Relaxed structures: R-3m B6O(0001) on P-3m1 SrMg2Sb2(0001)

3 cells of B6O(0001) on 4 of SrMg2Sb2(0001), with [01-10] along [11-20]; the film is strained by +1.3% and +1.3% in the plane and −0.1% along its normal. The learned potential PET-MAD placed the film on the substrate, for up to three pairs of terminations. DFT then relaxed up to 6 Å on each side of the interface, with the rest of the substrate held and the rest of the film rigid, and the same atoms of each slab alone.

The interface (144 B, 24 Mg, 24 O, 24 Sb and 12 Sr atoms), relaxed in r2SCAN+rVV10:
228
Lattice="9.4272 0 0 -4.7136 8.1642 0 0 0 51.2" pbc="T T F"
Mg 2.353 1.365 6.791
Mg 7.067 1.365 6.791
Mg -0.004 5.447 6.791
Mg 4.71 5.447 6.791
Sb -0.002 2.724 7.346
Sb 4.712 2.724 7.346
Sb -2.359 6.806 7.346
Sb 2.355 6.806 7.346
Sr 0.002 0.002 9.453
Sr 4.716 0.002 9.453
Sr -2.354 4.084 9.453
Sr 2.359 4.084 9.453
Sb 2.357 1.361 11.443
Sb 7.07 1.361 11.443
Sb 0 5.443 11.443
Sb 4.714 5.443 11.443
Mg 0 2.721 12.34
Mg 4.714 2.721 12.34
Mg -2.357 6.803 12.34
Mg 2.357 6.803 12.34
Mg 2.357 1.361 14.344
Mg 7.07 1.361 14.344
Mg 0 5.443 14.344
Mg 4.714 5.443 14.344
Sb 0 2.721 15.24
Sb 4.714 2.721 15.24
Sb -2.357 6.803 15.24
Sb 2.357 6.803 15.24
Sr 0 0 17.254
Sr 4.714 0 17.254
Sr -2.357 4.082 17.254
Sr 2.357 4.082 17.254
Sb 2.357 1.361 19.268
Sb 7.07 1.361 19.268
Sb 0 5.443 19.268
Sb 4.714 5.443 19.268
Mg 0 2.721 20.164
Mg 4.714 2.721 20.164
Mg -2.357 6.803 20.164
Mg 2.357 6.803 20.164
Mg 2.357 1.361 22.168
Mg 7.07 1.361 22.168
Mg 0 5.443 22.168
Mg 4.714 5.443 22.168
Sb 0 2.721 23.064
Sb 4.714 2.721 23.064
Sb -2.357 6.803 23.064
Sb 2.357 6.803 23.064
Sr 0.045 8.118 25.003
Sr 4.632 8.161 24.976
Sr 2.445 4.161 25.06
Sr -2.305 4.18 25.204
Sb 2.335 1.329 26.436
Sb 7.047 1.547 27.248
Sb 4.753 5.398 27.215
Sb 0.192 5.551 27.346
Mg 0.496 2.85 27.719
Mg 2.579 7.004 27.948
Mg 4.425 1.433 28.172
Mg -3.445 7.645 28.171
B 7.637 1.41 29.526
B 4.33 4.921 29.481
B -0.397 6.047 29.523
B -0.287 0.503 29.673
B -0.285 2.267 29.707
B 4.281 3.196 29.7
B 2.856 4.038 29.701
B -1.898 6.907 29.689
B -0.399 7.796 29.68
O 2.274 6.843 30.316
O 6.989 4.115 30.398
O 2.27 1.391 30.549
B 7.753 2.828 30.625
B 5.5 4.104 30.599
B -1.7 5.424 30.608
B 3.018 5.533 30.595
B 0.754 6.865 30.62
B 3.047 8.15 30.627
B 3.021 0.105 30.744
B 0.784 1.386 30.741
B 3.004 2.671 30.741
B 6.894 1.403 31.249
B -0.041 5.404 31.241
B 4.684 5.561 31.226
B 4.669 0.109 31.339
B 4.665 2.686 31.33
B -0.047 2.818 31.334
B 2.172 4.113 31.317
B -2.511 6.835 31.329
B 4.67 8.127 31.335
O 0.695 4.129 31.537
O 5.412 6.825 31.544
O 5.425 1.403 31.551
B 8.021 0.497 32.349
B 4.878 4.133 32.33
B 3.331 5.029 32.322
B -1.375 5.926 32.346
B 0.176 6.827 32.346
B 0.15 1.391 32.404
B 8.023 2.291 32.351
B 3.324 3.232 32.396
B -1.378 7.722 32.406
B 2.789 0.493 33.7
B 1.23 1.394 33.699
B 2.788 2.296 33.698
B 7.491 3.214 33.675
B 5.948 4.127 33.666
B -1.917 5.006 33.672
B 2.793 5.947 33.666
B 1.237 6.829 33.673
B 2.778 7.737 33.675
O 5.411 1.393 34.528
O 0.697 4.115 34.528
O 5.411 6.836 34.528
B 6.159 0.101 34.74
B 3.916 1.391 34.742
B 6.156 2.69 34.739
B 1.445 2.822 34.74
B -0.798 4.112 34.742
B 1.443 5.412 34.739
B 6.159 5.543 34.74
B 3.916 6.834 34.742
B -3.271 8.133 34.739
B 7.806 0.1 35.38
B 0.623 1.396 35.379
B 7.802 2.688 35.384
B 3.093 2.821 35.38
B 5.336 4.117 35.379
B 3.089 5.409 35.384
B -1.621 5.542 35.38
B 0.623 6.839 35.379
B -1.625 8.13 35.384
O 8.555 1.394 35.592
O 3.841 4.116 35.592
O -0.872 6.837 35.592
B 1.752 0.497 36.442
B 3.302 1.394 36.445
B 1.751 2.291 36.444
B 6.465 3.219 36.442
B -1.412 4.115 36.445
B 6.465 5.013 36.444
B 1.752 5.94 36.442
B 3.302 6.837 36.445
B 1.751 7.734 36.444
B 5.928 0.497 37.759
B 4.376 1.395 37.759
B 5.929 2.291 37.758
B 1.214 3.218 37.759
B -0.337 4.116 37.759
B 1.216 5.013 37.758
B 5.928 5.94 37.759
B 4.376 6.838 37.759
B -3.498 7.734 37.758
O 8.553 1.393 38.609
O 3.839 4.115 38.609
O -0.874 6.836 38.609
B 9.301 0.101 38.821
B 7.058 1.391 38.823
B -0.128 2.69 38.82
B 4.588 2.822 38.821
B 2.344 4.112 38.823
B 4.585 5.412 38.82
B -0.126 5.543 38.821
B -2.369 6.834 38.823
B -0.128 8.133 38.82
B 1.522 0.1 39.462
B 3.765 1.396 39.46
B 1.518 2.688 39.465
B 6.235 2.821 39.462
B -0.948 4.117 39.46
B 6.231 5.409 39.465
B 1.522 5.542 39.462
B 3.765 6.839 39.46
B 1.518 8.13 39.465
O 2.27 1.394 39.673
O 6.983 4.116 39.673
O 2.27 6.837 39.673
B 4.894 0.497 40.523
B 6.444 1.394 40.526
B 4.894 2.291 40.525
B 0.18 3.219 40.523
B 1.731 4.115 40.526
B 0.18 5.013 40.525
B 4.894 5.94 40.523
B -2.983 6.837 40.526
B 4.894 7.734 40.525
B 9.066 0.504 41.821
B 7.526 1.395 41.822
B -0.361 2.284 41.82
B 4.353 3.226 41.821
B 2.812 4.117 41.822
B 4.353 5.005 41.82
B -0.361 5.947 41.821
B -1.902 6.838 41.822
B -0.361 7.727 41.82
O 2.267 1.393 42.585
O 6.981 4.114 42.585
O 2.267 6.836 42.585
B 3.005 0.118 42.854
B 0.797 1.394 42.856
B 3.002 2.669 42.855
B 7.718 2.839 42.854
B 5.511 4.116 42.856
B -1.711 5.39 42.855
B 3.004 5.561 42.854
B 0.797 6.837 42.856
B 3.002 8.112 42.855
B 4.675 0.12 43.512
B 6.884 1.394 43.508
B 4.675 2.671 43.512
B -0.039 2.841 43.512
B 2.17 4.115 43.508
B -0.039 5.392 43.512
B 4.675 5.563 43.512
B -2.544 6.837 43.508
B 4.675 8.113 43.512
O 5.411 1.394 43.713
O 0.698 4.115 43.713
O 5.411 6.836 43.713
B 8.085 0.579 44.46
B 0.066 1.395 44.463
B 8.081 2.21 44.462
B 3.371 3.3 44.46
B 4.78 4.116 44.463
B 3.368 4.931 44.462
B -1.342 6.021 44.46
B 0.066 6.837 44.463
B -1.346 7.652 44.462

The strained slab of R-3m B6O(0001) alone (144 B and 24 O atoms), relaxed in r2SCAN+rVV10:
168
Lattice="9.4272 0 0 -4.7136 8.1642 0 0 0 28" pbc="T T F"
B 9.042 0.579 6.59
B 7.598 1.411 6.589
B -0.387 2.241 6.59
B 4.329 3.3 6.59
B 2.885 4.133 6.589
B 4.327 4.962 6.59
B -0.385 6.022 6.59
B -1.828 6.854 6.589
B -0.386 7.684 6.59
O 2.277 1.411 7.353
O 6.99 4.132 7.353
O 2.277 6.854 7.353
B 3.019 0.125 7.554
B 0.793 1.411 7.554
B 3.019 2.696 7.552
B 7.732 2.847 7.553
B 5.506 4.132 7.554
B -1.695 5.418 7.552
B 3.019 5.568 7.553
B 0.793 6.854 7.554
B 3.019 8.139 7.552
B 4.679 0.129 8.204
B 6.9 1.411 8.204
B 4.679 2.693 8.204
B -0.034 2.851 8.204
B 2.186 4.132 8.204
B -0.034 5.414 8.204
B 4.679 5.572 8.204
B -2.527 6.854 8.204
B 4.679 8.136 8.204
O 5.419 1.411 8.453
O 0.706 4.132 8.452
O 5.419 6.853 8.452
B 8.046 0.517 9.262
B 0.167 1.411 9.262
B 8.046 2.304 9.262
B 3.333 3.239 9.262
B 4.881 4.133 9.262
B 3.332 5.026 9.262
B -1.381 5.96 9.262
B 0.167 6.854 9.262
B -1.381 7.747 9.262
B 2.794 0.514 10.579
B 1.242 1.412 10.578
B 2.796 2.307 10.579
B 7.508 3.235 10.579
B 5.956 4.133 10.578
B -1.918 5.028 10.579
B 2.795 5.957 10.579
B 1.243 6.855 10.578
B 2.796 7.75 10.579
O 5.419 1.41 11.427
O 0.706 4.132 11.427
O 5.419 6.853 11.427
B 6.168 0.117 11.639
B 3.924 1.408 11.64
B 6.165 2.707 11.637
B 1.454 2.839 11.639
B -0.79 4.129 11.64
B 1.451 5.429 11.637
B 6.167 5.56 11.639
B 3.924 6.851 11.64
B -3.262 8.15 11.637
B 7.815 0.116 12.279
B 0.631 1.413 12.277
B 7.811 2.705 12.282
B 3.101 2.838 12.279
B 5.345 4.134 12.277
B 3.097 5.426 12.282
B -1.612 5.559 12.279
B 0.631 6.856 12.277
B -1.616 8.147 12.282
O 8.563 1.411 12.491
O 3.85 4.133 12.491
O -0.864 6.854 12.491
B 1.76 0.514 13.341
B 3.31 1.411 13.343
B 1.76 2.308 13.342
B 6.474 3.235 13.341
B -1.403 4.132 13.343
B 6.473 5.029 13.342
B 1.76 5.957 13.341
B 3.31 6.854 13.343
B 1.76 7.751 13.342
B 5.936 0.514 14.658
B 4.385 1.412 14.658
B 5.938 2.308 14.656
B 1.223 3.235 14.658
B -0.329 4.133 14.658
B 1.224 5.029 14.656
B 5.936 5.957 14.658
B 4.385 6.855 14.658
B -3.49 7.751 14.656
O 8.562 1.41 15.508
O 3.848 4.132 15.508
O -0.866 6.853 15.508
B 9.31 0.117 15.72
B 7.066 1.408 15.721
B -0.12 2.707 15.718
B 4.596 2.839 15.72
B 2.353 4.129 15.721
B 4.594 5.429 15.718
B -0.117 5.56 15.72
B -2.361 6.851 15.721
B -0.12 8.15 15.718
B 1.53 0.116 16.36
B 3.774 1.413 16.358
B 1.526 2.705 16.363
B 6.244 2.838 16.36
B -0.94 4.134 16.358
B 6.24 5.426 16.363
B 1.53 5.559 16.36
B 3.774 6.856 16.358
B 1.526 8.147 16.363
O 2.278 1.411 16.572
O 6.992 4.133 16.572
O 2.278 6.854 16.572
B 4.903 0.514 17.422
B 6.453 1.411 17.424
B 4.902 2.308 17.423
B 0.189 3.235 17.422
B 1.739 4.132 17.424
B 0.189 5.029 17.423
B 4.902 5.957 17.422
B -2.974 6.854 17.424
B 4.902 7.751 17.423
B 9.075 0.521 18.719
B 7.534 1.412 18.72
B -0.352 2.301 18.718
B 4.361 3.243 18.719
B 2.821 4.133 18.72
B 4.361 5.022 18.718
B -0.352 5.964 18.719
B -1.893 6.855 18.72
B -0.352 7.744 18.718
O 2.276 1.41 19.484
O 6.989 4.131 19.484
O 2.276 6.853 19.484
B 3.013 0.135 19.752
B 0.806 1.411 19.755
B 3.011 2.686 19.753
B 7.727 2.856 19.752
B 5.519 4.133 19.755
B -1.703 5.407 19.753
B 3.013 5.578 19.752
B 0.806 6.854 19.755
B 3.011 8.129 19.753
B 4.683 0.137 20.41
B 6.892 1.411 20.407
B 4.684 2.687 20.41
B -0.031 2.858 20.41
B 2.178 4.132 20.407
B -0.03 5.409 20.41
B 4.683 5.58 20.41
B -2.535 6.854 20.407
B 4.684 8.13 20.41
O 5.42 1.411 20.612
O 0.706 4.132 20.612
O 5.42 6.853 20.612
B 8.093 0.596 21.359
B 0.075 1.412 21.362
B 8.09 2.227 21.36
B 3.379 3.317 21.359
B 4.788 4.133 21.362
B 3.376 4.948 21.36
B -1.334 6.038 21.359
B 0.075 6.854 21.362
B -1.337 7.669 21.36
